Relaxed point defects in Na2InGaTe4 (I-42m)

Each is one defect in a periodic cell, named by the atoms that it adds and removes. Nearby atoms may have rearranged, and its site needn't be the most stable one. Unless it was free, the lattice is the bulk crystal's, which may come from another functional.

Na in place of one In atom (Ga6In5Na13Te24, charge -2), relaxed in r2SCAN+rVV10:
48
Lattice="8.2174 -8.2174 0 4.1087 -4.1087 10.5326 -4.1087 -12.3261 3.5109" pbc="T T T"
Te 2.63 -2.641 1.696
Te 1.483 -6.73 1.896
Te 6.647 -9.794 1.969
Na 4.107 -16.641 3.509
In 4.154 -12.361 3.548
Na -0.238 -12.325 3.501
Na 8.169 -12.26 3.491
Na 4.199 -8.297 3.504
Ga -0.023 -8.195 3.521
Te 9.682 -9.681 5.003
Te 1.479 -17.91 5.057
Te 1.509 -9.681 5.084
Te 6.773 -6.773 5.065
Te 6.761 -14.939 5.207
Te 2.607 -13.816 5.42
Te 2.627 -5.589 5.404
Te 5.688 -18.969 5.468
Te 5.563 -10.856 5.472
Ga 4.106 -20.539 6.846
Na 4.182 -16.524 7.009
Na -0.069 -12.273 7.008
Na 8.306 -12.243 7.015
In 0.053 -8.247 7.04
In 8.245 -8.249 6.967
Na 4.21 -8.108 7.006
In 0.053 -16.474 7.051
Ga 4.064 -12.329 7.069
Ga 4.092 -4.096 7.12
Te 10.751 -10.77 8.54
Te 5.591 -13.829 8.62
Te 2.608 -10.864 8.739
Te 6.752 -17.887 8.947
Te 1.482 -14.949 8.926
Te 9.715 -14.939 8.922
Te 6.704 -9.679 8.894
Na 8.11 -20.636 10.527
Na 4.018 -16.546 10.526
Na 8.468 -12.333 10.531
Ga 8.179 -8.188 10.519
Na 4.103 -7.992 10.53
Na 4.111 -4.11 10.515
Ga 8.21 -16.408 10.57
In 4.141 -12.369 10.555
Te 1.552 -17.982 11.994
Te 9.693 -17.941 12.134
Te 6.729 -14.977 12.249
Te 5.567 -19.042 12.404
Te 2.61 -13.811 12.429

Na in place of one In atom (Ga6In5Na13Te24, charge -1, atomic moments summing to 0.6 μB), relaxed in r2SCAN+rVV10:
48
Lattice="8.2174 -8.2174 0 4.1087 -4.1087 10.5326 -4.1087 -12.3261 3.5109" pbc="T T T"
Te 5.59 -5.596 1.503
Te 2.625 -2.641 1.687
Te 1.496 -6.739 1.908
Te 6.68 -9.815 1.984
Ga 8.192 -8.193 3.337
Na 4.105 -16.582 3.507
Na -0.24 -12.323 3.495
Na 8.19 -12.309 3.507
Na 4.177 -8.326 3.508
Ga -0.019 -8.211 3.525
In 4.15 -12.367 3.563
Te 1.484 -9.716 5.098
Te 6.767 -6.768 5.069
Te 6.757 -14.966 5.219
Te 2.616 -13.833 5.429
Te 2.61 -5.594 5.367
Te 5.69 -18.984 5.495
Te 5.571 -10.854 5.474
In 0.065 -16.489 7.014
Na 4.207 -16.49 7.026
Na -0.019 -12.299 7.029
Na 8.246 -12.286 7.015
Na 4.181 -8.134 7.008
Ga 4.091 -4.095 7.039
Ga 4.074 -12.333 7.073
In 0.054 -8.257 7.056
Te 10.752 -10.778 8.479
Te 5.569 -22 8.6
Te 5.592 -13.827 8.642
Te 2.625 -10.858 8.747
Te 1.472 -14.925 8.885
Te 9.728 -14.934 8.923
Te 6.693 -9.674 8.894
Te 6.751 -17.888 8.967
Na 8.161 -20.573 10.519
In 4.1 -20.533 10.5
Na 4.037 -16.491 10.516
Na 8.384 -12.352 10.52
Ga 8.168 -8.173 10.509
Na 4.106 -8.007 10.522
Na 4.134 -4.136 10.511
Ga 8.227 -16.403 10.576
In 4.141 -12.362 10.57
Te 1.546 -17.963 11.957
Te 9.708 -17.928 12.149
Te 6.76 -14.958 12.259
Te 5.558 -19.012 12.405
Te 2.597 -13.818 12.434

Ga in place of one Te atom (Ga7In6Na12Te23, charge +1), relaxed in r2SCAN+rVV10:
48
Lattice="8.2174 -8.2174 0 4.1087 -4.1087 10.5326 -4.1087 -12.3261 3.5109" pbc="T T T"
Te 6.848 -9.502 1.779
Te 1.482 -6.779 1.979
Na 4.083 -16.203 3.346
Na 0.191 -12.386 3.423
Na 0.058 -3.968 3.43
Ga 0.119 -16.353 3.519
In 4.267 -12.323 3.508
Ga -0.077 -8.316 3.506
Na 4.088 -8.347 3.521
Ga 7.922 -8.15 3.767
Te 1.695 -17.882 5.126
Te 1.37 -9.855 5.096
Te 6.532 -15.279 5.203
Te -1.362 -14.903 5.185
Te 2.667 -13.774 5.343
Te 2.545 -5.615 5.269
Te 5.69 -10.868 5.447
Ga 4.531 -18.922 5.493
Te 6.536 -6.801 5.506
Ga 4.009 -4.153 6.943
In 0.083 -16.463 7.03
Na 8.192 -12.448 7.033
Ga 4.14 -12.33 7.029
Na 3.967 -8.304 7.014
Na 3.92 -16.172 7.144
Na 0.211 -12.427 7.077
In -0.038 -8.382 7.052
In 8.279 -8.341 7.11
Te 5.594 -21.912 8.511
Te 10.75 -10.88 8.503
Te 5.551 -5.634 8.527
Te 5.619 -13.85 8.606
Te 2.71 -10.859 8.716
Te 9.69 -14.985 8.797
Te 1.477 -14.945 8.92
Te 6.705 -17.978 8.988
Te 6.838 -9.744 9.086
Na 4.126 -16.424 10.543
Ga 8.239 -16.417 10.51
Na 8.429 -12.352 10.515
Na 0.055 -12.324 10.489
Na 4.195 -8.091 10.477
In 4.217 -12.368 10.555
Te 9.843 -17.83 12.082
Te 6.837 -14.935 12.22
Te 2.605 -13.874 12.346
Te 5.657 -19.024 12.385
In 0.244 -16.18 13.806

Ga in place of one Te atom (Ga7In6Na12Te23, charge +3), relaxed in r2SCAN+rVV10:
48
Lattice="8.2174 -8.2174 0 4.1087 -4.1087 10.5326 -4.1087 -12.3261 3.5109" pbc="T T T"
Te 6.631 -9.692 1.791
Te 1.455 -6.739 1.912
Na 3.941 -16.276 3.351
Na 0.058 -12.434 3.392
In 4.213 -12.378 3.415
Ga -0.031 -8.286 3.426
Ga -0.004 -16.358 3.526
Na 3.98 -8.03 3.469
Na 0.14 -4.177 3.489
In 4.082 -4.112 3.495
Ga 7.424 -8.914 4.103
Te 1.526 -17.869 5.106
Te 1.343 -9.838 5.095
Te 6.551 -15.345 5.188
Te -1.515 -14.892 5.178
Te 2.666 -13.763 5.318
Te 5.836 -11.035 5.305
Te 6.581 -6.785 5.294
Te 2.54 -5.582 5.382
Ga 6.408 -18.308 5.59
Ga 4.102 -12.362 7.032
Ga 4.049 -4.064 6.989
Na 3.791 -16.311 7.084
Na 0.188 -12.517 7.071
Na 8.342 -12.244 7.1
Na 4.272 -8.263 7.104
In 0.207 -8.147 7.074
Te 5.601 -21.962 8.591
Te 5.609 -13.846 8.584
Te 6.731 -17.974 8.745
Te 2.709 -10.828 8.655
Te 1.442 -14.924 8.887
Te 6.758 -9.682 8.936
Te 9.725 -14.863 8.956
In 12.17 -12.452 10.384
Na 4.183 -16.357 10.528
Ga 8.164 -16.418 10.477
In 4.153 -12.388 10.521
Na 0.097 -12.257 10.477
Na 8.113 -12.233 10.543
Na 4.153 -8.279 10.536
In 4.187 -20.517 10.607
Te 9.72 -17.942 11.986
Te 1.466 -17.883 12.092
Te 6.747 -23.063 12.172
Te 6.759 -14.948 12.197
Te 5.592 -18.962 12.421
Te 2.584 -13.894 12.396

Ga in place of one Te atom (Ga7In6Na12Te23, charge -1), relaxed in r2SCAN+rVV10:
48
Lattice="8.2174 -8.2174 0 4.1087 -4.1087 10.5326 -4.1087 -12.3261 3.5109" pbc="T T T"
Te 6.739 -9.746 1.881
Te 1.493 -6.761 1.917
Na -0.009 -12.437 3.405
Ga 0.138 -16.455 3.509
Na 4.202 -16.099 3.505
In 4.169 -12.293 3.474
Na 4.171 -8.355 3.514
Ga -0.129 -8.149 3.498
Na 0.083 -3.937 3.496
In -3.804 -12.205 3.671
Te 1.725 -17.934 5.086
Te 6.826 -14.702 5.144
Te 1.134 -9.84 5.097
Te -1.305 -15.016 5.232
Te 6.581 -6.856 5.346
Te 2.674 -5.663 5.344
Ga 5.069 -18.428 5.44
Te 2.613 -13.734 5.385
Te 5.529 -10.751 5.394
Ga 4.103 -20.285 6.916
In 8.092 -16.389 6.997
Ga 4.088 -12.24 7.025
Na 8.348 -12.245 7.009
In 8.237 -8.354 6.993
In 0.21 -16.557 7.063
Na 4.081 -16.073 7.1
Na 0.127 -12.439 7.134
Na 4.068 -8.216 7.06
Ga 4.1 -4.216 7.079
Te 5.626 -21.978 8.501
Te 5.631 -13.719 8.572
Te 10.831 -10.984 8.651
Te 2.623 -10.824 8.724
Te 5.574 -5.71 8.657
Te 6.565 -17.876 8.833
Te 9.664 -15 8.874
Te 1.538 -15 8.993
Te 6.846 -9.784 9.01
Na 3.964 -16.703 10.504
Ga 8.096 -16.443 10.48
Na 8.511 -12.432 10.531
Na 8.03 -20.747 10.597
In 4.137 -12.372 10.556
Na 4.09 -8.093 10.572
Te 9.637 -17.916 12.047
Te 6.657 -14.99 12.192
Te 5.639 -19.097 12.345
Te 2.507 -13.753 12.409

Ga in place of one Te atom (Ga7In6Na12Te23, charge +2, atomic moments summing to 0.6 μB), relaxed in r2SCAN+rVV10:
48
Lattice="8.2174 -8.2174 0 4.1087 -4.1087 10.5326 -4.1087 -12.3261 3.5109" pbc="T T T"
Te 6.718 -9.617 1.643
Te 1.45 -6.75 1.936
Na 3.924 -16.333 3.328
Na 0.04 -12.466 3.362
In 4.207 -12.376 3.392
Ga -0.069 -8.324 3.398
Ga 0.018 -16.369 3.541
Na 3.98 -8.158 3.469
Na 0.082 -4.155 3.464
In 4.077 -4.136 3.544
In -3.793 -11.984 3.669
Ga 7.435 -8.859 3.973
Te 1.531 -17.869 5.145
Te 1.287 -9.893 5.053
Te 6.465 -15.457 5.163
Te -1.483 -14.911 5.204
Te 2.653 -13.767 5.299
Te 5.773 -10.991 5.281
Te 6.561 -6.812 5.314
Te 2.528 -5.593 5.42
Ga 6.286 -18.428 5.587
Ga 4.106 -12.352 6.993
Na 3.743 -16.283 7.107
Na 0.193 -12.528 7.093
Na 8.345 -12.202 7.099
In 0.159 -8.215 7.061
Na 4.245 -8.191 7.145
Ga 4.032 -4.087 7.092
Te 5.616 -13.85 8.536
Te 5.56 -21.973 8.561
Te 2.709 -10.822 8.624
Te 6.718 -18.006 8.767
Te 1.411 -14.937 8.93
Te 9.717 -14.885 8.903
Te 6.756 -9.695 8.974
Na 4.107 -16.431 10.542
Ga 8.18 -16.429 10.456
In 4.195 -12.355 10.473
Na 0.026 -12.297 10.509
Na 8.285 -12.244 10.523
Na 4.15 -8.096 10.531
In 4.167 -20.562 10.602
Te 9.744 -17.933 11.985
Te 6.759 -23.092 12.237
Te 1.462 -17.852 12.177
Te 6.752 -14.961 12.16
Te 2.6 -13.871 12.281
Te 5.597 -18.992 12.404

In in place of one Te atom (Ga6In7Na12Te23, charge +1), relaxed in r2SCAN+rVV10:
48
Lattice="8.2174 -8.2174 0 4.1087 -4.1087 10.5326 -4.1087 -12.3261 3.5109" pbc="T T T"
Te 6.921 -9.438 1.802
Te 1.43 -6.813 2.038
Na 3.848 -16.269 3.257
Na 0.043 -12.48 3.399
In -3.744 -12.117 3.398
Na 8.245 -12.072 3.412
Ga -0.108 -8.468 3.421
Ga 0.048 -16.375 3.537
In 4.235 -12.337 3.51
Na 4.23 -8.304 3.486
In 4.079 -4.157 3.518
Te 1.589 -17.863 5.13
Te 1.259 -9.968 5.107
Te 6.288 -15.757 5.192
Te -1.464 -14.918 5.179
Te 2.626 -13.778 5.326
Te 5.694 -10.887 5.422
Te 6.608 -6.729 5.376
Te 2.473 -5.597 5.352
In 5.507 -18.67 5.482
Ga 4.114 -12.336 6.997
Ga 3.986 -4.12 6.995
Ga 4.072 -20.283 7.144
Na 0.193 -12.54 7.095
Na 8.244 -12.248 7.121
In 0.024 -8.421 7.134
Na 4.114 -8.272 7.051
In 8.228 -8.297 7.069
Na 3.679 -16.232 7.176
Te 5.599 -13.878 8.54
Te 5.561 -5.639 8.478
Te 5.601 -21.923 8.571
Te 2.71 -10.823 8.672
Te 9.672 -14.947 8.839
Te 1.396 -14.941 8.898
Te 6.781 -9.733 9.034
Te 6.742 -17.975 9.069
Na 4.103 -16.429 10.522
Na 0.013 -12.344 10.465
In 4.245 -12.337 10.489
Na 4.147 -8.042 10.491
Ga 8.259 -16.403 10.579
Na 8.466 -12.3 10.56
Te 9.847 -17.855 12.128
Te 6.728 -23.153 12.164
Te 6.831 -14.909 12.248
Te 2.612 -13.91 12.179
Te 5.562 -18.998 12.388

In in place of one Te atom (Ga6In7Na12Te23, charge +3), relaxed in r2SCAN+rVV10:
48
Lattice="8.2174 -8.2174 0 4.1087 -4.1087 10.5326 -4.1087 -12.3261 3.5109" pbc="T T T"
Te 6.703 -9.659 1.697
Te 1.521 -6.684 1.949
Na 3.854 -16.199 3.335
Na 0.158 -12.605 3.369
In 4.212 -12.354 3.434
Ga -0.03 -8.211 3.366
Na 4.027 -8.131 3.448
Na 0.127 -4.112 3.446
Ga 0.038 -16.364 3.542
In 4.097 -4.142 3.54
In -3.996 -12.198 3.565
Ga 7.394 -8.943 4.069
In -2.014 -10.253 4.781
Te 1.116 -9.956 5.047
Te 1.557 -17.861 5.133
Te 6.425 -15.458 5.157
Te -1.469 -14.908 5.204
Te 2.645 -13.744 5.324
Te 5.823 -11.008 5.311
Te 6.579 -6.806 5.293
Te 2.55 -5.606 5.422
Ga 4.072 -12.34 7.027
Ga 4.06 -4.067 7.049
In 8.223 -16.531 7.116
Na 3.747 -16.352 7.123
Na 0.11 -12.564 7.116
Na 8.365 -12.223 7.097
Na 4.259 -8.151 7.152
Te 5.615 -13.825 8.538
Te 5.58 -21.977 8.583
Te 2.716 -10.763 8.631
Te 9.682 -14.911 8.831
Te 1.439 -14.925 8.909
Te 6.68 -17.957 8.956
Te 6.775 -9.684 8.978
Ga 8.2 -16.38 10.507
Na 4.172 -16.306 10.538
Na 0.126 -12.189 10.51
In 4.283 -12.242 10.451
Na 8.318 -12.239 10.515
Na 4.172 -8.089 10.522
In 4.169 -20.544 10.598
Te 9.792 -17.859 12.034
Te 6.803 -23.07 12.238
Te 1.503 -17.818 12.168
Te 6.786 -14.898 12.222
Te 2.6 -13.781 12.239
Te 5.61 -18.996 12.392

In in place of one Te atom (Ga6In7Na12Te23, charge -1), relaxed in r2SCAN+rVV10:
48
Lattice="8.2174 -8.2174 0 4.1087 -4.1087 10.5326 -4.1087 -12.3261 3.5109" pbc="T T T"
Te 6.772 -9.743 1.889
Te 1.496 -6.765 1.895
Na -0.033 -12.462 3.373
Ga 0.116 -16.441 3.493
Na 4.137 -16.041 3.481
In 4.154 -12.286 3.464
Na 4.156 -8.348 3.494
Ga -0.155 -8.117 3.469
Na 0.095 -3.93 3.491
In -3.716 -12.384 3.643
Te 1.711 -17.893 5.065
Te 6.829 -14.652 5.121
Te 1.032 -9.856 5.1
Te -1.327 -14.991 5.21
In 5.469 -18.446 5.316
Te 6.62 -6.86 5.253
Te 2.657 -5.662 5.324
Te 2.597 -13.721 5.375
Te 5.513 -10.731 5.375
Ga 4.215 -20.326 6.909
In 0.182 -16.542 7.039
In 8.085 -16.321 7.005
Ga 4.081 -12.227 7.006
Na 8.377 -12.218 7.021
In 8.21 -8.347 6.968
Na 4.034 -8.247 7.025
Na 4.046 -16.113 7.084
Ga 4.099 -4.233 7.068
Na 0.119 -12.471 7.152
Te 5.624 -13.719 8.537
Te 5.584 -5.815 8.538
Te 5.653 -22.038 8.577
Te 10.896 -11.014 8.722
Te 2.617 -10.812 8.705
Te 6.571 -17.864 8.815
Te 9.672 -14.973 8.891
Te 1.53 -15.006 8.982
Te 6.84 -9.785 8.991
Na 3.956 -16.725 10.468
Ga 8.092 -16.433 10.476
In 4.128 -12.384 10.529
Na 8.504 -12.402 10.54
Na 4.087 -8.161 10.545
Na 8.012 -20.785 10.608
Te 9.628 -17.908 12.041
Te 6.654 -14.972 12.184
Te 5.617 -19.086 12.314
Te 2.483 -13.737 12.393

In in place of one Te atom (Ga6In7Na12Te23, charge +2, atomic moments summing to 0.6 μB), relaxed in r2SCAN+rVV10:
48
Lattice="8.2174 -8.2174 0 4.1087 -4.1087 10.5326 -4.1087 -12.3261 3.5109" pbc="T T T"
Te 6.7 -9.633 1.632
Te 1.47 -6.747 1.933
Na 3.937 -16.274 3.332
Na 0.137 -12.472 3.378
In 4.231 -12.347 3.395
Ga -0.07 -8.309 3.402
Na 3.983 -8.222 3.448
Na 0.068 -4.139 3.431
Ga 0.041 -16.354 3.525
In 4.09 -4.13 3.526
In -3.844 -12.05 3.591
Ga 7.474 -8.81 3.924
Te 1.563 -17.843 5.128
Te 1.28 -9.878 5.064
Te 6.482 -15.396 5.153
Te -1.458 -14.889 5.186
Te 2.669 -13.748 5.289
Te 5.764 -10.937 5.292
Te 6.575 -6.791 5.284
Te 2.518 -5.582 5.386
In 6.12 -18.565 5.59
Ga 4.119 -12.325 6.987
Na 3.755 -16.209 7.115
Na 0.269 -12.521 7.11
Na 8.311 -12.214 7.09
In 0.129 -8.197 7.062
Na 4.203 -8.177 7.103
Ga 4.019 -4.089 7.059
Te 5.571 -21.95 8.537
Te 5.623 -13.83 8.529
Te 2.723 -10.804 8.633
Te 6.73 -17.977 8.81
Te 1.416 -14.932 8.922
Te 9.718 -14.864 8.892
Te 6.764 -9.682 8.973
Ga 8.202 -16.4 10.469
Na 0.027 -12.286 10.514
In 4.207 -12.347 10.477
Na 8.3 -12.203 10.516
Na 4.174 -8.089 10.504
In 4.157 -20.555 10.581
Na 4.086 -16.448 10.555
Te 9.769 -17.908 11.994
Te 1.453 -17.873 12.126
Te 6.753 -23.087 12.201
Te 6.755 -14.949 12.168
Te 2.604 -13.865 12.277
Te 5.608 -18.985 12.377

In in place of one Na atom (Ga6In7Na11Te24, charge +2), loosely relaxed in r2SCAN+rVV10:
48
Lattice="8.2174 -8.2174 0 4.1087 -4.1087 10.5326 -4.1087 -12.3261 3.5109" pbc="T T T"
Te 6.643 -9.732 1.938
Te 1.475 -6.672 1.937
In 3.994 -17.222 3.403
Na 0.101 -12.375 3.526
In 4.101 -12.382 3.527
Na 8.124 -12.283 3.472
Ga 8.133 -8.195 3.504
Ga -0.039 -8.146 3.545
Na 4.072 -8.264 3.575
Te 1.484 -17.916 5.138
Te -1.462 -14.966 5.129
Te 6.542 -15.018 5.112
Te 1.423 -9.644 5.129
Te 5.543 -19.127 5.262
Te 2.538 -13.73 5.446
Te 5.56 -10.805 5.375
Te 2.627 -5.542 5.411
In 8.128 -16.41 7.01
Na 4.023 -16.312 7.021
Na 0.025 -12.259 7.001
Na 8.096 -12.334 7.004
Ga 4.033 -12.229 7.022
Na 4.129 -8.197 7.027
In 0.025 -16.353 7.069
Te 5.634 -22.005 8.494
Te 5.512 -13.75 8.61
Te 2.619 -10.73 8.711
Te 2.711 -19.042 8.764
Te 9.591 -14.845 8.849
Te 10.856 -11.07 8.75
Te 6.671 -17.877 8.918
Te 6.8 -9.705 8.858
Te 1.504 -14.874 8.95
Na 4.153 -16.36 10.433
Na 0.093 -12.171 10.448
In 4.306 -20.605 10.536
Ga 0.11 -16.466 10.516
Ga 8.142 -16.35 10.519
In 4.135 -12.223 10.528
Na 4.037 -8.255 10.514
Ga 8.217 -8.228 10.519
In 4.173 -4.488 10.538
Na 8.085 -12.405 10.553
Te 1.619 -18.009 12.058
Te 9.684 -17.814 12.07
Te 6.639 -14.971 12.239
Te 2.545 -13.714 12.444
Te 5.91 -19.261 12.542

In in place of one Na atom (Ga6In7Na11Te24, charge +1, atomic moments summing to 0.6 μB), relaxed in r2SCAN+rVV10:
48
Lattice="8.2174 -8.2174 0 4.1087 -4.1087 10.5326 -4.1087 -12.3261 3.5109" pbc="T T T"
Te 5.563 -5.608 1.562
Te 2.62 -2.649 1.672
Te 6.7 -9.711 1.861
Te 1.452 -6.703 1.907
In 4.085 -16.583 3.488
Na 0.019 -12.355 3.527
In 4.12 -12.368 3.515
Na 8.16 -12.291 3.48
Na 4.074 -8.266 3.534
Ga -0.033 -8.197 3.514
Ga 8.174 -8.225 3.502
In 4.118 -4.139 3.527
Te 1.457 -9.698 5.094
Te 9.697 -9.728 5.056
Te 6.681 -14.983 5.175
Te 6.743 -6.759 5.19
Te 5.588 -19.074 5.401
Te 2.577 -13.791 5.401
Te 5.56 -10.826 5.388
Te 2.608 -5.597 5.415
Na 4.08 -16.416 6.959
Na -0.008 -12.322 7.032
Ga 4.049 -12.286 7.014
Na 8.191 -12.325 7.019
In 0.006 -8.259 7.033
In 8.267 -8.283 7.012
Na 4.11 -8.214 7.024
Te 5.563 -13.804 8.581
Te 5.617 -5.616 8.578
Te 2.614 -10.834 8.713
Te 6.708 -17.916 8.923
Te 1.485 -14.943 8.896
Te 9.663 -14.912 8.887
Te 6.731 -9.724 8.895
Na 8.24 -20.504 10.541
Ga 0.003 -16.416 10.526
Na 4.117 -16.434 10.486
Ga 8.172 -16.382 10.528
Na 8.185 -12.357 10.526
In 4.141 -12.341 10.533
Na 4.1 -8.22 10.526
Ga 8.167 -8.205 10.521
In 4.163 -4.189 10.536
Te 9.693 -17.884 12.084
Te 6.773 -23.184 12.218
Te 6.699 -14.958 12.222
Te 5.621 -19.087 12.431
Te 2.6 -13.808 12.423

One Na vacancy (Ga16In16Na31Te64, charge -1), relaxed in r2SCAN+rVV10:
127
Lattice="-16.4348 0 0 0 -16.4348 0 -8.2174 -8.2174 14.0435" pbc="T T T"
Te -10.832 -13.807 1.611
Te -2.663 -13.845 1.6
Te -5.606 -10.851 1.628
Te -13.765 -10.807 1.618
Te -10.835 -5.596 1.61
Te -2.645 -5.58 1.604
Te -13.789 -2.63 1.632
Te -5.603 -2.62 1.627
Te -14.894 -15.017 1.882
Te -6.747 -14.958 1.863
Te -9.696 -9.692 1.862
Te -1.549 -9.625 1.869
Te -14.975 -6.713 1.862
Te -6.753 -6.724 1.882
Te -9.688 -1.491 1.879
Te -1.466 -1.497 1.86
Na -16.432 -12.308 2.634
Ga -16.412 -16.46 3.494
Na -12.298 -16.462 3.507
Ga -8.213 -16.435 3.506
Na -4.113 -16.446 3.49
In -12.32 -12.317 3.489
Na -8.22 -12.331 3.482
In -4.111 -12.347 3.488
Ga -16.469 -8.185 3.49
Na -12.345 -8.228 3.497
Ga -8.234 -8.212 3.506
Na -4.143 -8.188 3.508
Na -16.44 -4.103 3.491
In -12.305 -4.115 3.507
In -4.125 -4.11 3.502
Na -8.203 -4.093 3.607
Te -14.948 -17.945 5.132
Te -6.724 -17.906 5.131
Te -17.91 -14.964 5.102
Te -9.703 -14.964 5.137
Te -14.98 -9.705 5.075
Te -6.739 -9.698 5.111
Te -17.928 -6.713 5.149
Te -9.713 -6.75 5.154
Te -13.79 -13.831 5.346
Te -19.088 -10.825 5.35
Te -19.072 -19.052 5.369
Te -10.83 -19.088 5.411
Te -5.602 -13.798 5.385
Te -10.844 -10.855 5.386
Te -13.811 -5.599 5.367
Te -5.615 -5.561 5.399
Na -16.451 -12.35 6.705
Ga -4.116 -20.514 7.017
In -16.445 -16.446 6.995
Na -12.317 -16.448 7.006
In -8.225 -16.443 7.019
Na -4.104 -16.415 7.001
Ga -12.331 -12.356 6.992
Na -8.229 -12.339 6.998
Ga -4.12 -12.295 6.994
In -16.426 -8.224 6.99
Na -12.34 -8.234 6.999
In -8.207 -8.229 7.016
Na -4.12 -8.201 7.009
Na -16.449 -4.121 6.998
Ga -12.34 -4.136 7.019
Na -8.241 -20.569 7.343
Te -13.818 -19.071 8.636
Te -19.055 -13.79 8.599
Te -10.848 -13.82 8.635
Te -13.823 -10.864 8.613
Te -19.062 -5.588 8.613
Te -10.884 -5.624 8.649
Te -5.567 -19.042 8.671
Te -5.595 -10.839 8.655
Te -17.919 -17.918 8.891
Te -9.677 -17.913 8.924
Te -14.958 -14.962 8.871
Te -6.736 -14.929 8.87
Te -17.928 -9.69 8.868
Te -9.704 -9.726 8.871
Te -14.964 -6.739 8.888
Te -6.761 -6.745 8.917
Na -16.444 -12.312 10.428
In -20.536 -20.569 10.524
Na -16.437 -20.549 10.507
In -12.332 -20.529 10.525
Na -20.517 -16.431 10.514
Ga -16.434 -16.43 10.51
Na -12.323 -16.437 10.51
Ga -8.189 -16.406 10.525
In -20.53 -12.33 10.51
In -12.34 -12.331 10.506
Na -8.223 -12.328 10.504
Na -20.561 -8.229 10.518
Ga -16.453 -8.221 10.507
Na -12.351 -8.234 10.516
Ga -8.254 -8.239 10.524
Na -8.208 -20.534 11.445
Te -14.955 -17.909 12.137
Te -23.1 -17.842 12.141
Te -17.911 -14.949 12.15
Te -23.188 -9.715 12.141
Te -14.963 -9.709 12.124
Te -17.919 -23.183 12.156
Te -9.761 -23.235 12.16
Te -9.686 -14.938 12.156
Te -21.982 -22.064 12.41
Te -13.825 -22.009 12.401
Te -19.047 -19.079 12.397
Te -10.892 -19.023 12.407
Te -22.012 -13.795 12.4
Te -13.819 -13.802 12.396
Te -19.06 -10.843 12.398
Te -10.867 -10.848 12.392
In -8.21 -24.638 14.031
Na -16.443 -20.556 14.022
Ga -20.544 -20.544 14.032
Ga -12.33 -20.539 14.035
Na -20.517 -16.415 14.033
In -16.428 -16.429 14.029
Na -12.341 -16.406 14.031
In -8.217 -16.448 14.029
Ga -20.536 -12.323 14.034
Na -16.447 -12.334 14.028
Ga -12.346 -12.316 14.027
Na -8.226 -12.328 14.024
Na -20.518 -8.233 14.038
In -16.434 -8.235 14.027
Na -12.343 -8.23 14.023
